Relaxed crystal structures

SrCu3O4 (P4/mmm), relaxed in r2SCAN:
{"group": "P4/mmm", "cell": {"a": 5.461, "c": 3.56}, "sites": [["Cu", "1a", 0, 0, 0], ["Cu", "2f", 0, 0.5, 0], ["Sr", "1d", 0.5, 0.5, 0.5], ["O", "4j", 0.2491, 0.2491, 0]]}

La2CuO4 (P4/nmm), relaxed in r2SCAN:
{"group": "P4/nmm", "origin": 2, "cell": {"a": 3.908, "c": 12.801}, "sites": [["La", "2c", 0.25, 0.25, 0.102], ["La", "2c", 0.25, 0.25, 0.3874], ["Cu", "2c", 0.25, 0.25, 0.7442], ["O", "4f", 0.75, 0.25, 0.2523], ["O", "2c", 0.25, 0.25, 0.5667], ["O", "2a", 0.75, 0.25, 0]]}

CaCu3O4 (P4/mmm), relaxed in r2SCAN:
{"group": "P4/mmm", "cell": {"a": 5.412, "c": 3.27}, "sites": [["Cu", "1a", 0, 0, 0], ["Cu", "2f", 0, 0.5, 0], ["Ca", "1d", 0.5, 0.5, 0.5], ["O", "4j", 0.2534, 0.2534, 0]]}

Lu2CuO4 (I4/mmm), relaxed in r2SCAN:
{"group": "I4/mmm", "cell": {"a": 3.797, "c": 11.368}, "sites": [["Cu", "2a", 0, 0, 0], ["Lu", "4e", 0, 0, 0.3479], ["O", "4c", 0, 0.5, 0], ["O", "4d", 0, 0.5, 0.25]]}
